Relaxed structures from a DFT study of an ordered monolayer of the carboxylic acid C12H24O2 (R-COOH → RCOO* + H*, R = undecyl, H* on a surface anion) on bare monoclinic WO3(001)

They can include metastable forms, forms that only their symmetry keeps from distorting, and reference structures, such as a clean host or a free molecule. Many lattices were held, and may come from another functional. Learned potentials proposed many of the starting structures, and made any amorphous part.

A slab (24 C, 48 H, 52 O and 16 W atoms), relaxed in rev-vdW-DF2 with the first 32 atoms held:
140
Lattice="5.1873 5.2081 0 -5.2289 5.2081 0 0 0 54" pbc="T T F"
O -1.098 1.441 1.007
O -0.805 6.32 1
O -2.29 4.812 2.746
O 2.88 4.854 2.699
W -1.08 6.256 2.661
W 4.048 6.331 2.661
O -4.856 5.127 2.781
O -2.564 7.489 2.782
O 0.109 2.528 3.24
O 0.368 5.108 3.168
O 2.628 7.508 3.171
O 0.051 7.768 3.194
W 1.564 3.659 3.407
W -3.744 3.763 3.408
O 4.067 5.947 4.964
O -1.424 6.228 4.975
O 1.916 3.687 5.095
O -3.694 4.072 5.104
W -1.072 1.102 6.664
O 0.459 2.131 6.727
O -2.209 2.538 6.728
O 0.05 4.708 6.725
W -1.014 6.202 6.665
O 0.395 7.387 6.666
O 2.626 5.152 7.223
O -2.19 7.699 7.233
O -0.018 9.959 7.222
W 1.601 3.622 7.293
W -3.709 3.694 7.293
O -2.533 5.107 7.284
O -0.984 1.367 8.868
O -0.675 6.237 8.857
O 1.2 3.58 9.012
O 1.501 8.459 9.001
O -2.035 4.604 10.635
O 3.124 4.642 10.552
W -1.027 6.181 10.595
W 4.213 6.152 10.59
O -2.561 7.249 10.64
O -4.635 5.126 10.662
O 0.552 5.148 11.117
O 2.664 7.222 11.097
O 0.018 7.743 11.127
O 0.08 2.485 11.206
W 1.582 3.585 11.168
W 1.594 8.756 11.163
O 4.181 5.794 12.766
O -1.319 6.104 12.782
O 2.006 3.566 12.884
O -3.501 3.878 12.897
O 0.662 1.915 14.53
W -0.902 6.082 14.499
W 4.294 6.057 14.508
O 0.61 7.177 14.467
O -1.961 2.429 14.643
O 0.122 4.523 14.568
O 2.71 5.055 15.027
O -1.972 7.622 15.044
O 0.085 9.73 14.957
W -3.491 3.491 15.07
W 1.697 3.468 15.08
O -2.448 5.037 15.1
O -0.75 1.137 16.703
O -0.494 6.091 16.707
O 1.333 3.397 16.802
O 1.617 8.366 16.802
H -2.853 5.673 17.635
C -0.992 6.675 17.698
H 0.465 7.939 17.703
C -1.137 1.556 17.812
H 0.286 2.846 17.812
H 2.233 5.69 17.801
O -0.369 7.686 18.266
O -0.457 2.497 18.439
C -2.255 6.239 18.366
C 2.864 6.213 18.537
H -2.817 7.13 18.687
H 2.297 7.057 18.96
H -1.251 4.541 19.28
H 3.91 4.453 19.283
H -3.743 4.2 19.372
H 1.438 4.109 19.487
C -1.935 5.35 19.586
C 3.255 5.25 19.674
C -3.202 4.733 20.176
C 1.999 4.628 20.286
H 3.828 5.798 20.445
H -1.407 5.95 20.351
H -3.884 5.532 20.525
H 1.33 5.43 20.653
H -2.174 3.008 20.981
H 0.54 7.721 21.001
H 0.526 2.432 21.116
H -2.225 8.086 21.069
C -2.911 3.762 21.32
C 2.288 3.647 21.42
C 1.024 8.262 21.838
C 1.026 2.965 21.948
H 2.798 4.177 22.249
H -2.423 4.305 22.154
H 0.285 9.015 22.174
H 0.305 3.735 22.285
H -0.396 5.999 22.644
H 2.064 6.545 22.655
H -0.424 0.724 22.767
H -3.187 6.445 22.767
C 1.309 7.288 22.981
C 1.299 1.991 23.093
C 0.062 6.562 23.483
C 0.046 1.282 23.603
H -0.696 7.305 23.796
H 1.775 7.839 23.822
H -0.702 2.035 23.919
H 1.776 2.538 23.931
H -1.349 4.294 24.311
H 1.103 4.862 24.33
H 3.803 4.241 24.433
H -4.152 4.783 24.445
C 0.342 5.604 24.641
C -4.907 5.53 24.76
C -0.905 4.877 25.142
C 4.261 4.809 25.267
H -1.672 5.621 25.433
H 0.796 6.167 25.48
H 0.784 0.882 25.597
H 3.504 5.555 25.577
H -2.348 2.632 26.016
H 0.13 3.2 26.03
H -2.42 7.775 26.126
H 0.063 8.318 26.117
C -0.633 3.945 26.323
C -0.689 9.065 26.431
C -1.889 3.232 26.821
C -1.945 8.356 26.935
H -0.185 4.529 27.148
H -2.647 3.957 27.162
H 2.538 3.873 27.3
H -0.225 9.633 27.259
H -1.669 2.553 27.66
H -1.719 7.66 27.758

A slab (24 C, 48 H, 52 O and 16 W atoms), relaxed in rev-vdW-DF2 with the first 32 atoms held:
140
Lattice="5.1873 5.2081 0 -5.2289 5.2081 0 0 0 54" pbc="T T F"
O -1.098 1.441 1.007
O -0.805 6.32 1
O -2.29 4.812 2.746
O 2.88 4.854 2.699
W -1.08 6.256 2.661
W 4.048 6.331 2.661
O -4.856 5.127 2.781
O -2.564 7.489 2.782
O 0.109 2.528 3.24
O 0.368 5.108 3.168
O 2.628 7.508 3.171
O 0.051 7.768 3.194
W 1.564 3.659 3.407
W -3.744 3.763 3.408
O 4.067 5.947 4.964
O -1.424 6.228 4.975
O 1.916 3.687 5.095
O -3.694 4.072 5.104
W -1.072 1.102 6.664
O 0.459 2.131 6.727
O -2.209 2.538 6.728
O 0.05 4.708 6.725
W -1.014 6.202 6.665
O 0.395 7.387 6.666
O 2.626 5.152 7.223
O -2.19 7.699 7.233
O -0.018 9.959 7.222
W 1.601 3.622 7.293
W -3.709 3.694 7.293
O -2.533 5.107 7.284
O -0.984 1.367 8.868
O -0.675 6.237 8.857
O 1.196 3.581 9.012
O 1.506 8.442 8.998
O 3.119 4.65 10.543
O -2.037 4.598 10.612
O -4.63 5.111 10.62
W 4.233 6.141 10.587
W -1.038 6.176 10.591
O -2.556 7.257 10.631
O 0.544 5.144 11.121
O 2.687 7.225 11.14
O 0.027 7.732 11.141
O 0.094 2.472 11.214
W 1.582 3.592 11.165
W 1.602 8.741 11.167
O 4.254 5.717 12.759
O -1.359 6.072 12.764
O 2.019 3.583 12.879
O -3.513 3.938 12.887
O 0.585 7.224 14.358
W -0.881 0.891 14.482
O 0.674 1.941 14.527
O -1.971 2.414 14.489
W -0.915 6.121 14.473
O 0.155 4.558 14.562
O 2.754 5.063 15.043
O -1.987 7.623 15.001
W -3.497 3.49 15.06
W 1.697 3.514 15.071
O -2.389 4.997 15.148
O 0.128 9.778 15.073
O -0.39 6.247 16.591
O -0.806 1.353 16.698
O 1.713 8.176 16.739
O 1.371 3.424 16.805
H 3.896 4.189 17.477
H -1.296 4.043 17.64
C -0.248 0.807 17.675
H 0.952 2.293 17.793
C -0.224 5.831 17.75
H 1.255 6.989 17.866
C 4.574 4.665 18.202
O 0.711 1.441 18.328
H -2.16 5.39 18.338
H 0.271 9.276 18.259
C -1.182 4.868 18.367
O 0.782 6.31 18.464
H 2.843 2.874 19.284
H -2.325 2.726 19.455
H 3.013 5.367 19.544
C 3.91 4.723 19.59
H -0.01 3.705 19.78
C -0.92 4.332 19.77
H -0.828 7.886 20.108
C -1.726 8.531 20.052
C -2.138 3.514 20.209
H -3.03 4.173 20.181
H 4.605 5.18 20.318
H -0.743 5.163 20.475
H 1.562 1.577 21.007
H 1.57 6.645 21.173
C 2.783 3.316 21.4
H 1.938 4.031 21.369
H -1.213 2.139 21.608
C -2.048 2.868 21.589
H -2.132 6.42 21.81
C -2.971 7.142 21.792
C 1.831 7.375 21.965
H 1.013 8.124 21.967
H 3.471 3.688 22.186
H -1.807 3.637 22.348
H 0.238 0.252 22.725
H 0.274 5.262 22.873
C 1.553 1.918 23.148
H 0.748 2.679 23.153
H 2.668 5.907 23.319
C 1.86 6.665 23.317
H -3.467 4.999 23.499
C -4.268 5.764 23.51
C 0.532 5.993 23.666
H -0.275 6.753 23.655
H -2.96 7.434 23.935
H 2.121 7.394 24.109
H -1.125 9.316 24.446
H -1.048 3.876 24.608
C 0.264 0.539 24.871
H -0.525 1.316 24.887
H 1.34 4.519 25.029
C 0.542 5.286 25.021
H 0.398 8.824 25.2
C -0.391 9.601 25.226
H -1.597 5.394 25.335
C -0.793 4.632 25.378
H -4.238 6.036 25.656
H 0.812 6.016 25.81
H -2.419 7.907 26.199
H -2.425 2.563 26.378
C 4.152 4.375 26.592
H 3.356 5.143 26.608
H -0.007 3.199 26.792
C -0.8 3.97 26.756
C -1.668 8.219 26.945
H -0.885 7.443 26.971
C -2.148 3.341 27.109
H -2.95 4.099 27.106
H -0.348 9.884 27.368
H -0.529 4.722 27.52
H -2.163 8.23 27.929
H -2.132 2.872 28.104

A slab (24 C, 48 H, 52 O and 16 W atoms), relaxed in rev-vdW-DF2 with the first 32 atoms held:
140
Lattice="5.1873 5.2081 0 -5.2289 5.2081 0 0 0 54" pbc="T T F"
O -1.098 1.441 1.007
O -0.805 6.32 1
O -2.29 4.812 2.746
O 2.88 4.854 2.699
W -1.08 6.256 2.661
W 4.048 6.331 2.661
O -4.856 5.127 2.781
O -2.564 7.489 2.782
O 0.109 2.528 3.24
O 0.368 5.108 3.168
O 2.628 7.508 3.171
O 0.051 7.768 3.194
W 1.564 3.659 3.407
W -3.744 3.763 3.408
O 4.067 5.947 4.964
O -1.424 6.228 4.975
O 1.916 3.687 5.095
O -3.694 4.072 5.104
W -1.072 1.102 6.664
O 0.459 2.131 6.727
O -2.209 2.538 6.728
O 0.05 4.708 6.725
W -1.014 6.202 6.665
O 0.395 7.387 6.666
O 2.626 5.152 7.223
O -2.19 7.699 7.233
O -0.018 9.959 7.222
W 1.601 3.622 7.293
W -3.709 3.694 7.293
O -2.533 5.107 7.284
O -0.984 1.367 8.868
O -0.675 6.237 8.857
O 1.204 3.574 9.013
O 1.516 8.455 9
O 3.129 4.645 10.546
O -4.625 5.134 10.627
W 4.221 6.149 10.591
W -1.007 6.184 10.598
O -2.024 4.608 10.651
O -2.552 7.247 10.653
O 0.566 5.15 11.105
O 2.673 7.233 11.122
O 0.024 7.753 11.101
O 0.086 2.487 11.211
W 1.591 3.578 11.168
W 1.602 8.764 11.151
O 4.213 5.768 12.755
O -1.255 6.12 12.792
O 2.018 3.575 12.884
O -3.566 3.916 12.884
O 0.665 1.94 14.526
O -1.984 2.484 14.492
W -0.878 6.095 14.519
W 4.231 6.157 14.482
O 0.621 7.198 14.527
O 0.145 4.542 14.606
W -3.548 3.59 15.039
O 2.714 5.083 15.023
O -1.939 7.644 15.045
O 0.073 9.807 15.044
W 1.724 3.462 15.081
O -2.448 5.087 15.055
O -0.84 1.358 16.664
O 1.727 8.371 16.74
O 1.382 3.366 16.805
O -0.642 5.951 16.839
H 1.542 6.988 17.27
H 3.694 4.262 17.507
C -0.346 0.815 17.68
H 0.881 2.267 17.82
C 0.126 5.728 17.797
O 1.359 6.187 17.887
C 4.431 4.686 18.202
H 0.103 9.253 18.191
H -1.772 3.616 18.292
O 0.587 1.446 18.366
C -0.246 4.963 19.036
C -1.612 4.308 19.135
H -2.407 5.073 19.062
H 2.718 2.937 19.249
H 0.56 4.222 19.186
C 3.845 4.739 19.624
H 3.002 5.45 19.64
H -0.113 5.684 19.867
H 1.765 7.541 20.024
H -1.009 7.877 20.141
C -1.874 8.563 20.052
H 4.606 5.115 20.332
H -0.955 2.744 20.476
C -1.698 3.567 20.474
C 2.116 8.211 20.832
H 1.391 1.613 20.902
H -3.804 3.832 20.894
H 1.738 4.091 21.287
H -1.383 4.255 21.285
C 2.571 3.364 21.364
C -3.22 7.2 21.739
H 0.383 6.25 21.804
H -2.386 6.48 21.856
H 2.866 6.615 22.088
H 3.22 3.736 22.181
C 2.143 7.452 22.162
H -0.013 0.255 22.592
C 0.785 6.909 22.599
H 0.066 7.747 22.692
H 0.336 2.727 22.901
C 1.175 2.013 23.021
H -2.65 2.914 22.951
C 0.623 0.642 23.413
H -0.91 4.907 23.479
H -3.767 5.133 23.512
H 1.554 5.297 23.823
H 1.794 2.407 23.852
C 0.822 6.124 23.91
H 3.849 4.08 24.322
C -0.543 5.557 24.299
H -1.274 6.386 24.378
H -1.037 1.359 24.601
C -0.184 0.662 24.711
H 1.194 6.779 24.723
H -2.284 3.57 25.14
C -0.745 9.703 25.13
H 0.109 9.004 25.234
H 0.445 1.076 25.525
H 0.176 3.919 25.519
C -0.541 4.758 25.602
C -1.922 4.211 25.967
H -2.638 5.051 26.037
H 2.512 2.711 26.061
H 2.83 5.209 26.325
C 3.683 4.514 26.433
H -0.17 5.398 26.427
C -2.057 8.34 26.839
H -1.222 7.634 26.982
H -1.243 2.556 27.216
H 4.316 4.928 27.241
C -1.932 3.415 27.271
H -2.937 3.023 27.5
H 2.597 3.168 27.778
H -1.615 4.042 28.12

A slab (48 O and 16 W atoms), relaxed in rev-vdW-DF2 with the first 32 atoms held:
64
Lattice="5.1873 5.2081 0 -5.2289 5.2081 0 0 0 54" pbc="T T F"
O -1.098 1.441 1.007
O -0.805 6.32 1
O -2.29 4.812 2.746
O 2.88 4.854 2.699
W -1.08 6.256 2.661
W 4.048 6.331 2.661
O -4.856 5.127 2.781
O -2.564 7.489 2.782
O 0.109 2.528 3.24
O 0.368 5.108 3.168
O 2.628 7.508 3.171
O 0.051 7.768 3.194
W 1.564 3.659 3.407
W -3.744 3.763 3.408
O 4.067 5.947 4.964
O -1.424 6.228 4.975
O 1.916 3.687 5.095
O -3.694 4.072 5.104
W -1.072 1.102 6.664
O 0.459 2.131 6.727
O -2.209 2.538 6.728
O 0.05 4.708 6.725
W -1.014 6.202 6.665
O 0.395 7.387 6.666
O 2.626 5.152 7.223
O -2.19 7.699 7.233
O -0.018 9.959 7.222
W 1.601 3.622 7.293
W -3.709 3.694 7.293
O -2.533 5.107 7.284
O -0.984 1.367 8.868
O -0.675 6.237 8.857
O 1.208 3.583 9.015
O 1.505 8.462 9.003
O 3.116 4.657 10.58
W -1.029 6.184 10.586
W 4.223 6.157 10.584
O -2.045 4.614 10.651
O -4.638 5.119 10.665
O -2.552 7.266 10.659
O 0.536 5.149 11.132
O 2.683 7.231 11.129
O 0.024 7.734 11.142
O 0.084 2.479 11.213
W 1.582 3.595 11.203
W 1.595 8.753 11.202
O 4.225 5.748 12.77
O -1.366 6.101 12.783
O 1.967 3.582 12.924
O -3.523 3.872 12.935
W -1 6.131 14.494
W 4.279 6.059 14.491
O 0.502 7.23 14.643
O 0.562 1.986 14.723
O -2.021 2.366 14.725
O 0.144 4.642 14.745
O -2.042 7.579 15.128
O 0.125 9.845 15.13
O -2.375 5.009 15.229
O 2.794 5.052 15.161
W 1.673 8.695 15.246
W 1.647 3.532 15.255
O 1.37 3.466 16.943
O 1.644 8.347 16.922

A slab (12 C, 24 H, 50 O and 16 W atoms), relaxed in rev-vdW-DF2 with the first 32 atoms held:
102
Lattice="5.1873 5.2081 0 -5.2289 5.2081 0 0 0 54" pbc="T T F"
O -1.098 1.441 1.007
O -0.805 6.32 1
O -2.29 4.812 2.746
O 2.88 4.854 2.699
W -1.08 6.256 2.661
W 4.048 6.331 2.661
O -4.856 5.127 2.781
O -2.564 7.489 2.782
O 0.109 2.528 3.24
O 0.368 5.108 3.168
O 2.628 7.508 3.171
O 0.051 7.768 3.194
W 1.564 3.659 3.407
W -3.744 3.763 3.408
O 4.067 5.947 4.964
O -1.424 6.228 4.975
O 1.916 3.687 5.095
O -3.694 4.072 5.104
W -1.072 1.102 6.664
O 0.459 2.131 6.727
O -2.209 2.538 6.728
O 0.05 4.708 6.725
W -1.014 6.202 6.665
O 0.395 7.387 6.666
O 2.626 5.152 7.223
O -2.19 7.699 7.233
O -0.018 9.959 7.222
W 1.601 3.622 7.293
W -3.709 3.694 7.293
O -2.533 5.107 7.284
O -0.984 1.367 8.868
O -0.675 6.237 8.857
O 1.201 3.578 9.012
O 1.512 8.441 8.999
O -2.033 4.6 10.621
O 3.117 4.649 10.557
O -4.624 5.104 10.614
W 4.241 6.134 10.576
W -1.026 6.174 10.595
O -2.548 7.259 10.649
O 0.541 5.138 11.13
O 2.697 7.22 11.144
O 0.037 7.728 11.143
O 0.095 2.46 11.217
W 1.585 3.584 11.19
W 1.613 8.734 11.169
O 4.268 5.676 12.739
O -1.362 6.094 12.786
O 1.994 3.576 12.905
O -3.506 3.919 12.893
W 4.226 6.093 14.438
W -1.025 6.211 14.518
O 0.084 7.72 14.475
O 0.106 2.403 14.622
O 0.505 5.064 14.589
O 2.712 7.212 14.554
O -2.053 4.637 15.07
O -4.72 5.072 15.117
O -2.521 7.262 15.053
W 1.627 8.744 15.087
W 1.579 3.599 15.183
O 3.121 4.73 15.219
O -0.599 6.34 16.645
O 1.575 8.329 16.787
O 1.195 3.605 16.866
H -3.281 5.682 17.493
C -0.522 6.178 17.879
H 0.941 7.393 17.925
H -1.399 4.305 18.257
H -0.385 10.004 18.274
C -2.933 5.814 18.53
O 0.41 6.804 18.569
C -1.474 5.334 18.653
H -3.003 6.894 18.751
H 2.548 4.034 19.15
H -0.381 1.001 19.346
C 5.108 5.145 19.293
H -3.528 3.944 19.424
C -3.801 5.013 19.5
H -1.159 5.322 19.705
H 0.296 3.264 20.043
C 2.822 4.358 20.172
H 2.455 5.398 20.265
H -0.54 8.487 20.288
C -0.89 9.536 20.333
H -3.549 5.309 20.537
H -1.939 2.431 20.844
C 0.585 3.546 21.074
H -2.789 7.634 21.076
C 2.105 3.476 21.196
H 0.272 4.6 21.205
H 4.606 4.69 21.345
C -1.693 2.741 21.878
H 0.157 1.622 21.972
H -2.021 3.794 21.963
C -0.177 2.673 22.07
H 2.407 3.774 22.219
H 1.627 7.142 22.681
H 3.014 6.033 22.804
C 2.712 7.091 22.87
H 0.078 2.98 23.102
H 2.889 7.422 23.906

A slab (12 C, 24 H, 50 O and 16 W atoms), relaxed in rev-vdW-DF2 with the first 32 atoms held:
102
Lattice="5.1873 5.2081 0 -5.2289 5.2081 0 0 0 54" pbc="T T F"
O -1.098 1.441 1.007
O -0.805 6.32 1
O -2.29 4.812 2.746
O 2.88 4.854 2.699
W -1.08 6.256 2.661
W 4.048 6.331 2.661
O -4.856 5.127 2.781
O -2.564 7.489 2.782
O 0.109 2.528 3.24
O 0.368 5.108 3.168
O 2.628 7.508 3.171
O 0.051 7.768 3.194
W 1.564 3.659 3.407
W -3.744 3.763 3.408
O 4.067 5.947 4.964
O -1.424 6.228 4.975
O 1.916 3.687 5.095
O -3.694 4.072 5.104
W -1.072 1.102 6.664
O 0.459 2.131 6.727
O -2.209 2.538 6.728
O 0.05 4.708 6.725
W -1.014 6.202 6.665
O 0.395 7.387 6.666
O 2.626 5.152 7.223
O -2.19 7.699 7.233
O -0.018 9.959 7.222
W 1.601 3.622 7.293
W -3.709 3.694 7.293
O -2.533 5.107 7.284
O -0.984 1.367 8.868
O -0.675 6.237 8.857
O 1.191 3.575 9.012
O 1.514 8.456 9
O 3.107 4.644 10.532
O -4.638 5.113 10.645
W 4.213 6.134 10.576
W -1.02 6.194 10.597
O -2.557 7.254 10.634
O -2.034 4.612 10.656
O 0.542 5.137 11.134
O 2.685 7.225 11.132
O 0.032 7.736 11.13
O 0.087 2.459 11.228
W 1.572 3.576 11.173
W 1.612 8.758 11.187
O 4.191 5.678 12.733
O -1.336 6.137 12.799
O 2.019 3.56 12.886
O -3.52 3.899 12.914
W 4.272 6.034 14.444
O 0.163 4.565 14.498
W -0.921 6.12 14.517
O 0.564 7.247 14.506
O 0.593 1.923 14.582
O -1.982 2.362 14.684
W 1.653 3.496 15.097
O 2.758 5.05 15.117
O -2.044 7.605 15.058
O 0.102 9.821 15.134
W -3.499 3.496 15.179
O -2.386 5.003 15.152
O -0.429 6.067 16.658
O 1.245 3.439 16.798
O 1.679 8.327 16.861
H -1.334 8.601 17.49
H 0.343 4.253 17.855
C -0.692 5.871 17.862
H 2.986 5.688 18.291
H -2.582 6.649 18.323
O -0.213 4.82 18.496
C -1.171 8.278 18.531
C -1.54 6.793 18.673
H -0.097 8.419 18.738
H 2.281 7.978 19.188
C 3.331 5.412 19.308
H 2.153 3.61 19.395
H 4.393 5.721 19.371
C 3.215 3.901 19.496
H -1.501 6.473 19.724
H -3.699 5.009 20.047
C 2.572 7.689 20.215
H -1.571 2.823 20.34
H 1.454 5.84 20.28
C 2.508 6.171 20.351
H 3.498 3.644 20.535
H 0.704 2.052 20.823
C -3.43 4.727 21.085
H 0.628 8.088 21.085
H -2.375 5.038 21.222
C 1.678 8.417 21.22
H 2.847 5.876 21.364
C 1.005 1.809 21.86
H 2.062 2.125 21.949
H 5.054 5.178 21.951
C -4.31 5.504 22.062
H 1.956 8.123 22.25
H 0.216 3.691 22.645
H -0.909 2.318 22.774
C 0.152 2.609 22.842
H -4.02 5.252 23.1
H 0.477 2.437 23.881

A slab (12 C, 24 H, 50 O and 16 W atoms), relaxed in rev-vdW-DF2 with the first 32 atoms held:
102
Lattice="5.1873 5.2081 0 -5.2289 5.2081 0 0 0 54" pbc="T T F"
O -1.098 1.441 1.007
O -0.805 6.32 1
O -2.29 4.812 2.746
O 2.88 4.854 2.699
W -1.08 6.256 2.661
W 4.048 6.331 2.661
O -4.856 5.127 2.781
O -2.564 7.489 2.782
O 0.109 2.528 3.24
O 0.368 5.108 3.168
O 2.628 7.508 3.171
O 0.051 7.768 3.194
W 1.564 3.659 3.407
W -3.744 3.763 3.408
O 4.067 5.947 4.964
O -1.424 6.228 4.975
O 1.916 3.687 5.095
O -3.694 4.072 5.104
W -1.072 1.102 6.664
O 0.459 2.131 6.727
O -2.209 2.538 6.728
O 0.05 4.708 6.725
W -1.014 6.202 6.665
O 0.395 7.387 6.666
O 2.626 5.152 7.223
O -2.19 7.699 7.233
O -0.018 9.959 7.222
W 1.601 3.622 7.293
W -3.709 3.694 7.293
O -2.533 5.107 7.284
O -0.984 1.367 8.868
O -0.675 6.237 8.857
O 1.189 3.587 9.012
O 1.522 8.45 9
O 3.105 4.649 10.548
O -4.63 5.107 10.625
W 4.232 6.129 10.575
W -1.03 6.207 10.593
O -2.56 7.266 10.62
O -2.032 4.616 10.662
O 2.694 7.22 11.142
O 0.034 7.738 11.118
O 0.085 2.461 11.215
W 1.565 3.59 11.18
O 0.529 5.142 11.152
W 1.625 8.746 11.181
O 4.244 5.67 12.741
O -1.379 6.199 12.803
O 1.997 3.549 12.894
O -3.528 3.889 12.909
W 4.246 6.063 14.446
O 0.115 2.404 14.547
O 0.503 5.09 14.522
W -1.038 6.234 14.532
O 2.738 7.214 14.65
O 0.081 7.718 14.654
W 1.545 3.601 15.121
O -2.021 4.663 15.069
O -4.711 5.085 15.126
O -2.523 7.263 15.142
W -3.512 3.53 15.169
O 3.11 4.701 15.158
O 1.074 3.706 16.79
O -0.52 6.047 16.88
O 1.645 8.432 16.861
H -1.077 8.513 16.918
H -0.022 5.197 17.063
H 3.961 5.668 17.696
C -0.367 6.855 18.036
C -1.119 8.144 17.954
H -2.186 7.904 18.14
H -1.626 2.899 18.566
C 3.856 5.327 18.75
H 0.456 9.366 18.774
H 2.772 5.174 18.907
C -0.624 9.212 18.929
O 0.291 6.427 18.954
H 0.233 1.444 19.452
C -1.659 2.503 19.601
H -2.236 5.219 19.578
C -0.827 1.222 19.681
H 2.468 7.46 19.79
H -0.743 8.853 19.965
H -0.19 3.93 20.317
H -2.691 7.511 20.507
C -1.212 3.593 20.575
C -2.151 4.8 20.602
H -0.842 0.846 20.723
H -3.17 4.464 20.874
H 2.191 4.695 21.325
H -0.668 6.203 21.308
C -2.602 7.137 21.547
H -1.148 3.165 21.595
C -1.7 5.902 21.564
H 1.599 1.647 21.847
H -1.063 8.522 22.166
C 2.253 4.319 22.361
C -2.105 8.273 22.443
H -1.66 5.492 22.591
H 1.223 4.11 22.692
H 2.649 5.133 22.988
H -2.06 7.917 23.488

A slab (48 O and 16 W atoms), relaxed in rev-vdW-DF2 with the first 32 atoms held:
64
Lattice="5.1873 5.2081 0 -5.2289 5.2081 0 0 0 54" pbc="T T F"
O -1.098 1.441 1.007
O -0.805 6.32 1
O -2.29 4.812 2.746
O 2.88 4.854 2.699
W -1.08 6.256 2.661
W 4.048 6.331 2.661
O -4.856 5.127 2.781
O -2.564 7.489 2.782
O 0.109 2.528 3.24
O 0.368 5.108 3.168
O 2.628 7.508 3.171
O 0.051 7.768 3.194
W 1.564 3.659 3.407
W -3.744 3.763 3.408
O 4.067 5.947 4.964
O -1.424 6.228 4.975
O 1.916 3.687 5.095
O -3.694 4.072 5.104
W -1.072 1.102 6.664
O 0.459 2.131 6.727
O -2.209 2.538 6.728
O 0.05 4.708 6.725
W -1.014 6.202 6.665
O 0.395 7.387 6.666
O 2.626 5.152 7.223
O -2.19 7.699 7.233
O -0.018 9.959 7.222
W 1.601 3.622 7.293
W -3.709 3.694 7.293
O -2.533 5.107 7.284
O -0.984 1.367 8.868
O -0.675 6.237 8.857
O 1.207 3.582 9.015
O 1.502 8.464 9.004
O -2.049 4.615 10.648
O 3.112 4.658 10.579
W -1.023 6.177 10.587
W 4.219 6.159 10.584
O -4.643 5.118 10.672
O -2.551 7.264 10.663
O 0.535 5.144 11.131
O 2.681 7.232 11.124
O 0.022 7.732 11.144
O 0.084 2.477 11.217
W 1.587 3.586 11.204
W 1.592 8.755 11.202
O 4.208 5.751 12.777
O -1.37 6.097 12.78
O 1.971 3.579 12.925
O -3.521 3.869 12.935
W 4.223 6.11 14.49
W -1.05 6.172 14.498
O 0.134 2.403 14.656
O 0.464 5.063 14.732
O 2.733 7.247 14.739
O 0.077 7.647 14.709
O -4.743 5.067 15.128
O -2.478 7.245 15.136
O -2.057 4.689 15.185
O 3.109 4.727 15.218
W 1.596 3.576 15.253
W 1.614 8.748 15.255
O 1.258 3.554 16.931
O 1.538 8.454 16.94
